Relaxed structures: Ti3Be on amorphous HfO2

The learned potential PET-MAD made the oxide and the electrode by melting and quenching. DFT then relaxed the atoms toward forces of 0.1 eV/Å.

A periodic stack of oxide and electrode (Be20Hf42O84Ti59), relaxed in r2SCAN:
205
Lattice="10.5 0 0 0 10.5 0 0 0 25.3653" pbc="T T T"
O 8.695 2.7 0.141
Hf 3.781 5.386 0.16
Hf 5.266 10.314 0.289
Hf 6.797 6.645 0.814
O 1.05 1.843 0.885
O 6.845 8.754 0.896
O 0.152 7.374 1.103
O 0.472 4.305 1.437
O 8.882 0.326 1.583
O 3.331 3.912 1.589
O 1.739 9.802 1.632
O 5.302 5.626 1.658
O 2.724 6.504 1.724
O 4.494 9.222 1.815
O 8.287 6.238 2.048
Hf 10.336 9.243 1.97
O 5.937 0.793 2.111
Hf 1.784 2.936 2.417
Hf 0.725 5.945 2.553
Hf 2.945 8.545 2.809
Hf 6.724 9.424 2.864
Hf 8.982 1.599 3.212
Hf 4.004 5.167 3.208
O 8.697 8.664 3.26
O 0.966 7.815 3.447
O 2.827 1.506 3.464
O 6.377 7.516 3.463
Hf 4.81 1.351 3.685
O 5.115 3.366 3.667
O 2.067 4.738 3.669
O 10.326 0.081 3.805
O 0.244 2.576 3.776
Hf 8.328 6.721 3.942
O 9.9 5.371 4.042
O 3.886 7.161 3.996
O 7.735 0.34 4.212
O 8.042 3.069 4.18
O 5.316 9.909 4.358
O 2.406 9.574 4.528
Hf 1.423 0.991 5.094
O 7.073 5.603 5.083
O 4.532 5.182 5.295
Hf 5.477 7.112 5.309
Hf 9.049 9.59 5.295
O 9.754 7.632 5.448
Hf 6.141 3.74 5.478
Hf 9.527 3.89 5.493
O 5.483 1.681 5.634
Hf 1.315 8.151 5.583
O 7.332 8.323 5.767
O 2.407 2.624 5.954
O 10.19 2.014 6.18
O 0.407 9.957 6.176
Hf 6.123 10.239 6.3
O 2.4 6.718 6.408
O 0.686 4.488 6.624
Hf 2.78 4.675 6.578
O 7.83 3.366 6.706
O 4.924 8.489 6.75
O 8.154 0.091 6.879
Ti 3.884 1.826 7.104
Ti 8.646 7.17 7.19
Ti 8.722 1.825 7.684
Ti 0.931 2.676 7.744
Be 5.016 3.849 7.935
Ti 3.72 9.668 7.976
Ti 0.97 9.956 8.062
Ti 7.632 4.606 8.28
Ti 10.324 5.333 8.269
Ti 2.362 7.397 8.276
Ti 6.033 7.804 8.404
Ti 8.323 9.569 8.699
Be 3.099 3.389 8.855
Be 10.421 7.885 8.854
Be 5.899 10.198 9.114
Be 2.528 1.287 9.303
Ti 5.256 2.002 9.404
Ti 4.604 5.598 9.513
Be 9.525 3.161 9.552
Be 10.438 1.187 9.658
Ti 1.885 5.34 9.753
Ti 8.275 6.837 9.868
Be 4.321 8.271 10.149
Ti 7.873 1.305 10.338
Be 4.066 10.452 10.361
Be 1.065 3.041 10.49
Ti 1.926 9.084 10.525
Ti 6.716 3.9 10.947
Ti 3.568 3.708 11.233
Ti 0.197 7.002 11.247
Ti 6.693 9.269 11.242
Ti 9.694 9.745 11.244
Ti 9.397 4.748 11.39
Ti 6.023 6.701 11.363
Ti 2.237 1.054 11.886
Ti 5.638 1.34 11.869
Be 1.322 4.688 11.921
Ti 3.094 6.688 11.912
Ti 9.57 2.062 12.149
Ti 3.691 9.351 12.613
Ti 8.725 7.917 13.002
Ti 5.161 5.081 13.254
Ti 1.067 8.232 13.353
Ti 7.954 0.051 13.47
Be 2.701 4.785 13.514
Ti 7.684 5.609 13.465
Ti 1.112 2.875 13.55
Ti 3.963 2.666 13.663
Ti 6.965 2.81 13.679
Ti 5.844 8.136 13.69
Ti 0.264 0.214 13.847
Be 9.201 3.794 13.874
Ti 0.295 5.584 13.94
Ti 5.245 0.495 14.31
Be 2.548 0.967 14.483
Be 9.139 1.944 14.875
Ti 3.48 6.578 15.029
Be 7.693 8.666 15.29
Ti 2.675 9.243 15.444
Be 10.309 3.56 15.681
Be 1.254 7.048 15.66
Ti 8.995 6.602 15.768
Ti 6.131 6.691 15.832
Ti 2.31 3.663 15.922
Ti 5.024 4.018 15.897
Ti 7.861 4.215 15.905
Ti 10.359 9.002 15.954
Be 3.797 1.498 16.141
Ti 5.437 9.596 16.157
Ti 0.807 1.084 16.401
Ti 8.373 0.102 16.601
Ti 6.417 1.861 16.643
Ti 0.505 5.366 17.184
Be 1.982 7.792 17.455
Ti 3.218 5.477 17.687
Ti 7.503 8.027 17.71
Ti 4.495 8.009 17.92
Ti 2.67 10.495 17.98
Ti 6.137 5.387 18.078
Hf 4.335 2.782 18.457
O 6.2 1.948 18.617
O 8.301 9.977 18.583
O 0.197 4.706 18.963
Hf 1.231 2.897 19.051
O 5.979 8.592 19.101
O 4.712 6.405 19.182
O 7.441 6.441 19.245
Hf 10.231 10.268 19.193
Hf 6.468 0.07 19.319
O 2.959 4.22 19.304
O 2.918 1.571 19.537
O 10.14 1.731 19.637
Hf 9.28 5.746 19.92
O 1.663 9.806 19.868
O 5.53 4.044 19.988
O 9.984 8.07 20.13
O 8.589 3.901 20.535
Hf 6.378 7.419 20.7
Hf 1.476 7.887 20.694
O 7.494 1.221 20.809
Hf 4 5.237 20.765
O 5.118 0.232 20.968
Hf 3.158 0.164 21.08
Hf 6.875 3.111 21.091
O 2.258 6.101 21.225
O 1.028 3.078 21.268
O 7.185 9.168 21.29
O 9.899 10.465 21.434
O 10.33 5.764 21.65
O 3.19 8.702 21.633
Hf 9.802 1.983 21.71
O 8.056 6.77 21.676
O 4.976 6.705 21.944
Hf 9.147 8.643 22.138
O 3.447 3.955 22.203
Hf 1.381 4.661 22.521
O 0.673 8.264 22.52
Hf 6.612 0.303 22.599
O 5.592 2.204 22.713
O 7.136 4.332 22.682
O 2.683 0.949 22.849
O 8.107 1.882 23.041
O 9.899 3.689 23.092
Hf 8.829 5.555 23.202
Hf 3.939 7.897 23.425
O 8.185 9.833 23.516
Hf 3.758 2.54 23.646
O 5.207 9.535 23.706
O 0.111 1.362 23.943
O 9.209 7.451 23.872
O 2.595 6.347 24.028
O 2.074 3.556 24.277
O 0.225 5.482 24.315
Hf 6.946 3.235 24.364
Hf 0.701 7.512 24.505
O 2.437 8.891 24.489
O 6.679 1.046 24.845
O 4.979 3.796 24.778
O 5.052 6.866 24.823
Hf 8.869 0.647 24.871
O 7.602 5.23 24.919
Hf 1.708 0.259 24.964
Hf 0.111 3.353 25.036
O 3.675 1.026 25.248
O 10.398 9.633 25.227

A periodic stack of oxide and electrode (Be20Hf42O84Ti59), relaxed in r2SCAN:
205
Lattice="10.5 0 0 0 10.5 0 0 0 24.8199" pbc="T T T"
Hf 2.585 0.099 0.059
O 6.435 8.926 0.07
Hf 7.302 0.307 0.327
O 4.487 0.96 0.332
O 9.167 8.332 0.285
O 0.641 1.228 0.373
O 6.986 2.235 0.737
O 0.808 5.761 0.943
O 3.636 8.873 0.939
Hf 2.442 7.091 1.269
O 4.125 3.311 1.463
O 9.358 3.454 1.66
O 6.198 4.481 1.747
O 4.364 6.51 1.673
O 7.012 7.085 1.705
O 8.737 0.17 1.754
Hf 5.389 8.352 1.841
O 1.322 8.687 1.932
O 2.437 0.74 2.076
Hf 10.436 1.73 2.169
Hf 9.817 8.764 2.222
O 6.105 10.337 2.153
Hf 4.437 1.418 2.29
Hf 10.441 4.982 2.643
Hf 7.564 3.344 2.695
O 9.455 6.812 2.678
Hf 4.354 4.792 2.883
O 2.397 5.82 3.022
O 0.919 3.161 3.201
O 0.091 0.11 3.408
O 6.147 2.017 3.438
O 8.444 4.808 3.745
Hf 7.499 6.709 3.674
O 8.354 8.841 3.708
Hf 2.032 9.992 3.679
Hf 7.45 0.275 3.752
O 8.745 1.885 3.759
O 5.835 8.069 3.811
O 3.988 0.184 3.933
O 3.663 3.046 4.134
O 5.769 5.314 4.209
O 3.166 8.28 4.223
O 0.593 8.364 4.302
O 0.495 5.295 4.649
Hf 1.932 6.796 4.915
O 1.654 1.251 5.091
Hf 1.829 3.457 5.178
O 6.055 10.468 5.338
Hf 4.427 1.51 5.545
O 8.408 7.015 5.523
Hf 4.747 8.795 5.471
Hf 9.586 8.661 5.638
O 8.534 10.479 5.568
Hf 10.104 1.289 5.651
O 3.036 5.182 5.713
O 10.142 3.299 5.888
O 5.693 2.892 6.218
Hf 9.521 5.263 6.232
Hf 5.314 4.907 6.38
O 5.554 7.099 6.375
O 0.553 7.112 6.504
O 3.408 10.245 6.493
O 7.47 5.066 6.716
O 0.412 9.975 6.666
Ti 7.119 0.223 7.073
Ti 1.917 1.021 7.301
Ti 7.331 7.125 7.47
Ti 1.981 8.699 7.469
Be 3.093 3.081 7.704
Ti 2.35 5.758 7.742
Ti 0.009 3 7.91
Be 10.367 7.246 7.932
Ti 4.537 7.351 8.14
Ti 5.571 2.323 8.179
Ti 4.422 10.286 8.326
Ti 7.598 4.416 8.568
Ti 9.917 9.734 8.622
Be 10.293 5.278 8.822
Ti 8.292 1.502 9.166
Ti 4.649 4.666 9.212
Ti 7.232 9.226 9.366
Be 1.764 10.153 9.534
Be 3.192 8.69 9.623
Be 0.454 1.4 9.737
Ti 1.913 3.953 9.668
Be 6.469 6.381 9.699
Ti 8.821 6.98 9.944
Ti 1.011 7.76 9.983
Ti 3.176 1.629 10.066
Be 6.807 3.086 10.62
Ti 9.507 3.568 10.62
Ti 5.783 0.652 10.72
Ti 3.227 6.266 10.815
Ti 5.251 8.177 10.758
Be 7.658 5.116 10.938
Be 0.414 5.596 10.886
Be 3.55 3.666 11.568
Ti 8.415 1.327 11.735
Ti 1.21 2.584 11.783
Ti 8.696 9.008 11.818
Ti 3.306 9.783 11.899
Ti 0.599 10.441 11.898
Ti 5.484 5.058 11.955
Be 7.063 7.078 12.078
Be 7.742 3.789 12.593
Ti 0.988 7.701 12.69
Ti 9.135 5.96 12.754
Ti 1.634 4.97 12.861
Ti 5.975 9.505 12.922
Ti 5.786 2.195 13.164
Ti 3.164 1.836 13.286
Ti 4.142 7.247 13.337
Ti 9.874 2.583 13.66
Ti 8.005 0.324 14.128
Ti 4.011 4.562 14.276
Ti 6.489 5.754 14.443
Be 1.112 0.927 14.509
Ti 8.092 7.992 14.476
Ti 2.534 9.28 14.542
Ti 10.273 9.358 14.488
Be 4.568 0.27 14.6
Ti 10.101 4.973 14.941
Ti 7.47 3.048 15.074
Ti 1.71 3.318 15.178
Ti 1.751 6.609 15.192
Ti 5.737 8.594 15.491
Be 4.511 2.505 15.621
Be 2.902 1.074 15.768
Ti 9.583 1.437 16.177
Ti 6.378 0.73 16.273
Ti 4.079 6.957 16.26
Be 10.185 7.584 16.3
Ti 8.281 5.88 16.516
Be 9.083 3.743 16.927
Ti 5.921 4.298 16.996
Ti 8.54 9.387 17.006
Ti 0.926 10.31 16.991
Ti 3.751 9.722 17.057
Ti 3.054 4.613 17.299
Ti 0.519 5.481 17.557
Ti 6.481 7.077 17.593
O 9.571 2.572 17.839
O 4.783 5.707 17.866
Ti 1.519 7.924 17.941
O 3.489 8.06 18.061
Hf 4.051 1.95 18.302
Be 9.396 7.296 18.295
Hf 7.598 2.076 18.539
O 2.371 3.142 18.506
O 5.685 3.218 18.748
O 0.997 0.593 18.799
O 4.12 0.035 18.909
O 2.174 5.977 19.003
O 8.086 9.147 19.072
Hf 6.055 9.956 19.09
Hf 0.567 2.488 19.328
O 0.027 4.613 19.332
Hf 8.516 5.127 19.378
O 5.918 7.694 19.362
Hf 4.037 6.744 19.509
Hf 10.011 9.907 19.742
O 9.344 7.049 19.917
O 1.128 8.404 20.024
O 9.25 1.304 20.059
O 6.581 1.136 20.21
O 7.795 3.448 20.262
Hf 0.749 6.277 20.565
O 3.981 2.551 20.814
Hf 5.679 3.567 20.765
Hf 7.555 7.854 20.789
O 4.685 5.31 20.896
O 7.352 5.761 21.097
O 1.04 2.492 21.246
O 6.017 9.195 21.201
O 3.33 7.526 21.329
O 8.684 9.605 21.421
Hf 7.868 1.198 21.806
O 9.968 5.173 21.794
O 0.51 10.39 21.769
O 2.079 5.192 21.916
Hf 1.938 8.967 22.022
Hf 2.667 3.136 22.238
O 0.516 7.472 22.395
O 6.567 2.982 22.505
O 9.088 2.642 22.631
Hf 8.229 4.498 22.559
Hf 3.926 6.073 22.73
O 7.996 7.797 22.826
O 3.541 9.685 23.044
Hf 5.427 9.222 23.052
O 6.568 0.406 23.204
Hf 0.281 1.647 23.218
Hf 9.683 9.003 23.231
O 2.393 1.474 23.314
O 4.128 4.127 23.417
O 5.437 7.185 23.403
O 9.037 0.378 23.727
O 0.966 3.586 23.687
Hf 0.639 5.519 23.662
O 1.171 9.361 23.948
O 6.756 5.027 24.036
O 9.113 5.644 24.114
O 2.521 6.603 24.102
Hf 7.491 6.888 24.554
Hf 5.621 3.526 24.774

A periodic stack of oxide and electrode (Be20Hf42O84Ti59), relaxed in r2SCAN:
205
Lattice="10.5 0 0 0 10.5 0 0 0 25.0076" pbc="T T T"
Hf 2.776 9.964 0.01
O 1.084 0.548 0.1
Hf 1.078 4.069 0.417
O 7.751 2.94 0.732
Hf 5.955 9.545 0.747
O 9.54 6.005 1.14
O 4.7 2.788 1.242
O 6.972 5.434 1.212
O 1.722 5.907 1.228
O 4.04 0.207 1.381
O 10.19 2.984 1.404
O 7.332 7.97 1.43
Hf 10.186 0.78 1.51
O 4.222 6.214 1.661
O 2.304 8.643 1.655
O 9.9 9.185 1.658
Hf 6.431 1.852 1.846
Hf 0.413 7.423 1.909
O 2.382 3.605 2.02
Hf 8.547 4.302 2.113
O 7.251 10.484 2.166
O 5.191 8.638 2.445
O 1.431 0.846 2.552
Hf 6.039 6.694 2.605
Hf 3.328 1.817 2.708
Hf 3.038 5.216 3.145
O 7.781 2.621 3.25
Hf 8.377 9.164 3.193
Hf 3.443 8.525 3.288
O 5.197 1.387 3.438
O 1.909 7.047 3.471
O 9.589 0.388 3.582
O 6.997 5.139 3.683
O 9.793 7.521 3.674
O 9.629 4.77 3.788
O 7.237 7.715 4.009
O 4.313 3.928 4.098
O 4.452 6.786 4.128
O 3.296 10.248 4.235
O 2.37 2.167 4.505
Hf 1.052 0.551 4.611
Hf 8.425 6.233 4.744
Hf 8.275 1.681 5.005
O 1.829 4.905 4.971
O 7.448 10.261 5.013
Hf 5.175 0.367 5.226
O 0.969 9.111 5.245
O 10.254 2.028 5.341
Hf 6.116 4.175 5.429
Hf 1.136 7.062 5.404
O 6.305 2.138 5.655
Hf 0.034 4.016 5.738
O 8.306 3.817 5.875
Hf 3.167 3.391 6.009
O 9.977 6.049 6.047
O 6.834 6.159 6.129
O 5.131 9.08 6.087
O 4.455 5.056 6.355
Hf 4.834 7.1 6.361
O 2.836 7.313 6.359
O 3.908 1.377 6.457
Be 7.96 9.862 6.504
O 1.446 2.793 7.029
Ti 0.464 9.363 7.163
Ti 10.275 1.383 7.424
Ti 5.491 2.101 7.609
Ti 8.381 3.559 7.928
Ti 2.518 1.108 7.959
Ti 10.114 6.509 7.954
Ti 7.349 6.795 7.95
Ti 5.628 9.442 8.04
Ti 4.919 4.649 8.243
Ti 2.325 7.374 8.285
Ti 0.749 3.808 8.645
Ti 7.542 0.854 8.678
Ti 8.648 9.063 8.855
Be 3.356 3.128 9.177
Ti 5.083 7.063 9.448
Be 7.109 5.026 9.642
Be 6.68 2.903 9.691
Be 9.344 5.031 9.879
Ti 3.313 9.639 9.878
Ti 0.568 9.894 9.852
Ti 9.53 1.965 10.104
Ti 4.728 1.394 10.336
Ti 2.518 5.178 10.261
Ti 0.328 7.061 10.441
Ti 1.832 1.664 10.559
Ti 6.332 9.48 10.604
Ti 7.955 7.087 10.725
Ti 5.114 4.504 10.887
Be 7.132 1.361 11.225
Ti 2.879 7.503 11.247
Be 0.295 4.047 11.337
Ti 8.102 3.667 11.553
Ti 8.838 10.04 11.595
Be 9.447 5.682 12.082
Be 5.429 7.465 12.076
Be 4.226 9.332 12.239
Ti 2.633 3.261 12.405
Ti 1.744 9.759 12.512
Be 3.725 0.939 12.628
Ti 0.116 1.657 12.687
Ti 5.731 2.88 12.786
Be 7.391 8.23 12.762
Ti 1.288 5.977 12.894
Ti 9.943 8.113 12.945
Ti 6.922 5.56 12.998
Ti 4.014 5.348 13.146
Ti 6.103 10.426 13.243
Ti 8.17 1.601 13.53
Be 9.819 3.997 13.465
Be 3.664 7.715 13.517
Be 7.985 9.316 14.523
Ti 2.013 1.411 14.602
Ti 5.897 7.778 14.585
Ti 9.203 6.177 14.697
Ti 1.579 7.996 14.708
Ti 1.601 4.13 14.817
Ti 3.714 9.881 14.795
Ti 10.238 10.394 14.845
Ti 4.346 2.532 14.919
Be 10.013 2.449 15.048
Be 5.658 4.69 14.978
Ti 7.837 3.727 15.254
Ti 3.858 6.082 15.709
Ti 6.637 0.694 15.805
Ti 9.622 8.055 16.173
Be 0.706 1.869 16.676
Ti 1.301 6.189 16.71
Ti 6.781 6.321 16.714
Be 7.194 8.786 16.664
Ti 9.988 4.326 16.832
Ti 1.54 9.746 16.761
Ti 4.614 8.446 16.973
Ti 3.9 0.925 17.137
Ti 5.806 2.994 17.196
Ti 2.838 3.527 17.17
Ti 8.643 2.069 17.473
Ti 9.24 10.01 17.729
Be 6.174 10.193 18.053
O 4.613 4.294 18.228
O 3.484 7.879 18.526
O 1.002 6.59 18.633
O 0.846 10.038 18.605
O 6.811 6.194 18.724
O 7.03 2.755 18.8
O 9.661 4.4 18.866
Hf 4.546 6.187 19.063
O 2.252 3.105 19.203
O 9.257 1.224 19.341
Hf 0.973 1.398 19.301
Hf 1.142 4.792 19.398
Hf 7.784 4.535 19.479
Hf 7.182 8.16 19.505
Hf 0.529 8.257 19.511
O 9.09 8.779 19.511
O 6.356 10.101 19.646
O 3.235 0.768 19.659
Hf 4.139 9.381 19.713
Hf 4.242 3.168 19.927
Hf 7.289 1.38 20.403
O 3.023 5.328 20.35
O 5.237 7.577 20.514
O 5.615 4.712 20.569
O 2.196 8.84 20.609
O 5.341 1.778 20.899
O 8.193 5.767 21.102
O 7.778 3.235 21.233
O 0.245 7.216 21.342
O 1.345 1.504 21.402
O 0.649 4.54 21.374
O 7.289 8.539 21.632
O 4.537 9.765 21.783
Hf 3.421 0.997 21.861
O 3.512 3.177 22.01
O 7.754 0.706 22.273
Hf 6.699 4.734 22.295
Hf 2.451 4.915 22.342
O 10.363 9.805 22.391
Hf 9.791 5.729 22.456
Hf 5.468 8.152 22.529
Hf 1.491 8.387 22.46
O 3.105 6.93 22.719
Hf 8.515 9.421 23.006
O 2.246 10.19 22.998
Hf 0.467 1.183 23.234
O 9.725 2.688 23.402
O 6.084 6.356 23.392
O 6.063 3.235 23.486
O 9.21 7.473 23.566
O 8.299 4.986 23.657
O 0.896 5.385 23.744
O 3.961 1.072 23.855
Hf 7.864 2.091 23.892
O 6.881 8.721 24.111
O 1.94 2.818 24.156
O 3.489 4.884 24.23
Hf 4.226 2.949 24.325
O 9.096 0.451 24.54
O 1.61 8.12 24.482
O 4.372 8.518 24.598
Hf 7.753 6.678 24.8
Hf 3.13 6.771 24.933
O 6.417 0.876 24.997

A periodic stack of oxide and electrode (Be20Hf42O84Ti59), relaxed in r2SCAN:
205
Lattice="10.5 0 0 0 10.5 0 0 0 25.0209" pbc="T T T"
Hf 5.682 4.635 0.034
O 4.772 0.571 0.096
Hf 3.338 2.212 0.156
Hf 3.166 7.335 0.19
O 1.418 1.591 0.544
Hf 7.464 7.343 0.541
O 9.204 6.093 0.741
O 9.065 3.102 0.909
O 7.278 10.399 0.95
O 1.47 6.523 1.03
O 5.47 3.056 1.389
O 3.238 9.047 1.363
Hf 7.348 2.037 1.457
O 4.029 6 1.5
O 5.729 8.036 1.537
O 3.049 3.676 1.585
O 6.817 5.596 1.622
O 0.776 9.716 1.598
Hf 5.137 10.004 1.742
Hf 9.275 9.756 1.842
Hf 9.035 4.743 2.181
O 3.411 1.161 2.285
O 0.467 4.073 2.429
O 8.223 8.071 2.365
Hf 2.202 5.327 2.482
O 8.798 1.016 2.678
O 5.975 1.133 2.912
O 7.669 3.406 2.929
Hf 5.438 6.33 3.007
Hf 2.157 10.181 3.003
Hf 4.399 2.817 3.132
O 4.349 9.738 3.723
O 9.767 9.396 3.835
O 0.999 1.142 3.946
O 5.615 4.526 3.963
O 3.517 6.529 3.967
O 2.837 3.894 4.063
O 8.677 5.743 4.052
Hf 0.885 3.098 4.221
O 0.98 5.644 4.264
O 6.175 7.514 4.409
Hf 8.171 8.053 4.373
Hf 9.172 0.767 4.673
O 9.499 2.945 4.72
O 2.007 8.964 4.676
O 7.549 9.917 4.803
Hf 7.406 3.865 4.908
Hf 5.785 0.439 4.962
O 4.562 2.093 5.042
Hf 3.905 8.292 5.189
O 7.385 1.859 5.425
Hf 2.656 5.39 5.662
Hf 10.061 5.728 5.8
O 1.122 3.957 6.146
O 9.297 7.666 6.101
O 5.175 9.449 6.212
O 10.139 0.012 6.352
O 8.386 4.79 6.417
Hf 0.858 8.836 6.485
O 1.23 6.694 6.594
O 3.968 6.76 6.62
Ti 4.599 2.64 6.974
Ti 7.074 1.944 7.443
Ti 2.012 3.398 7.861
Ti 5.194 10.41 7.861
Be 2.504 10.328 7.963
Ti 9.7 0.719 8.121
Ti 4.262 5.438 8.077
Ti 3.391 8.133 8.159
Ti 8.604 8.263 8.188
Ti 8.179 4.601 8.317
Ti 1.2 6.25 8.619
Be 3.399 1.482 8.759
Be 7.483 0.102 8.975
Be 6.062 3.902 9.15
Be 3.996 3.33 9.313
Ti 1.147 0.912 9.707
Ti 6.443 6.427 9.669
Ti 0.928 8.623 9.7
Ti 5.697 1.62 9.861
Ti 6.019 8.828 9.85
Ti 0.249 3.782 9.979
Be 2.6 4.758 10.017
Ti 8.348 2.34 10.07
Ti 9.275 6.479 10.135
Ti 3.478 7.123 10.447
Ti 3.698 10.139 10.359
Be 4.681 4.864 10.505
Ti 9.076 9.738 10.594
Ti 2.624 2.361 11.202
Ti 7.267 4.687 11.299
Ti 0.955 6.148 11.557
Ti 6.68 10.446 11.739
Ti 10.308 1.592 11.785
Ti 5.193 3.132 12.073
Ti 7.339 7.659 12.099
Be 3.208 4.912 12.206
Be 5.214 6.101 12.242
Be 9.541 4.05 12.274
Ti 1.718 9.957 12.252
Ti 4.862 8.698 12.451
Be 9.004 6.07 12.58
Ti 7.804 2.136 12.796
Be 1.164 3.769 12.848
Ti 9.974 8.384 12.932
Ti 4.276 0.837 12.999
Ti 2.78 7.383 13.109
Be 3.103 3.205 13.543
Be 1.664 1.593 13.711
Be 10.188 0.382 13.817
Ti 7.728 9.924 14.058
Be 2.351 5.215 14.228
Ti 7.714 4.473 14.369
Ti 10.353 5.463 14.409
Ti 9.874 2.73 14.509
Ti 4.97 4.66 14.471
Ti 5.651 7.731 14.642
Be 6.088 2.031 14.681
Ti 8.281 7.278 14.917
Be 5.375 10.232 14.932
Ti 2.792 9.622 14.986
Ti 0.964 7.631 15.191
Ti 3.643 1.752 15.395
Be 0.89 0.943 15.736
Ti 1.588 3.377 15.658
Ti 9.73 9.457 15.684
Ti 3.533 6.674 15.924
Ti 8.286 1.425 16.209
Ti 9.26 4.501 16.659
Ti 6.126 6.105 16.794
Ti 3.751 4.02 16.936
Ti 7.246 9.278 16.875
Ti 5.577 0.928 17.045
Ti 6.5 3.556 16.981
Ti 1.273 5.689 17.043
Ti 4.457 8.896 17.136
Be 0.176 2.335 17.289
Ti 9.537 7.428 17.445
Ti 2.58 0.742 17.651
Ti 1.846 8.408 17.697
O 9.393 1.944 18.062
Hf 10.317 10.405 18.307
O 5.846 6.097 18.808
O 0.206 8.386 18.799
O 6.319 9.059 18.811
Hf 3.849 6.362 18.868
Hf 7.634 1.673 19.021
O 6.655 3.559 19.046
O 3.406 4.181 18.956
O 1.553 6.05 19.019
O 3.545 8.403 19.041
O 5.666 1.149 19.076
O 3.17 1.067 19.519
O 8.616 7.28 19.473
Hf 1.332 3.977 19.704
O 8.636 10.416 19.677
Hf 4.603 10.002 19.831
Hf 4.562 2.769 19.927
Hf 7.47 5.402 19.863
O 9.6 4.965 19.957
O 0.658 0.396 20.242
Hf 0.045 6.855 20.305
Hf 7.53 8.767 20.431
O 0.073 2.793 20.833
O 7.675 1.842 21.051
O 2.709 3.008 21.107
O 6.884 6.898 21.207
O 0.957 8.246 21.288
Hf 9.575 0.98 21.394
O 5.131 3.994 21.435
O 1.299 5.127 21.375
O 3.904 6.613 21.404
Hf 2.183 1.02 21.476
O 5.773 9.207 21.481
O 3.247 9.757 21.5
O 4.794 1.346 21.588
O 7.72 4.369 21.693
Hf 9.701 4.338 22.026
O 8.637 9.685 22.073
Hf 2.562 7.888 22.211
O 9.76 6.49 22.34
Hf 6.532 2.799 22.503
Hf 3.102 4.547 22.666
O 0.578 0.64 22.784
Hf 5.662 7.132 22.75
O 9.281 2.463 22.986
Hf 4.822 10.405 23.096
O 6.655 0.854 23.336
O 2.081 6.248 23.513
O 2.899 0.671 23.57
O 4.104 8.421 23.607
O 2.004 3.316 23.838
O 4.514 3.301 23.836
O 4.41 5.833 23.91
Hf 8.038 10.035 23.941
O 10.337 4.643 23.985
O 6.626 8.596 23.958
O 6.844 6.077 24.065
O 1.467 8.429 24.092
Hf 0.041 6.665 24.246
O 7.014 3.31 24.413
Hf 10.475 2.721 24.585
Hf 1.127 10.343 24.59
O 9.646 0.481 24.926
O 9.152 8.434 24.88
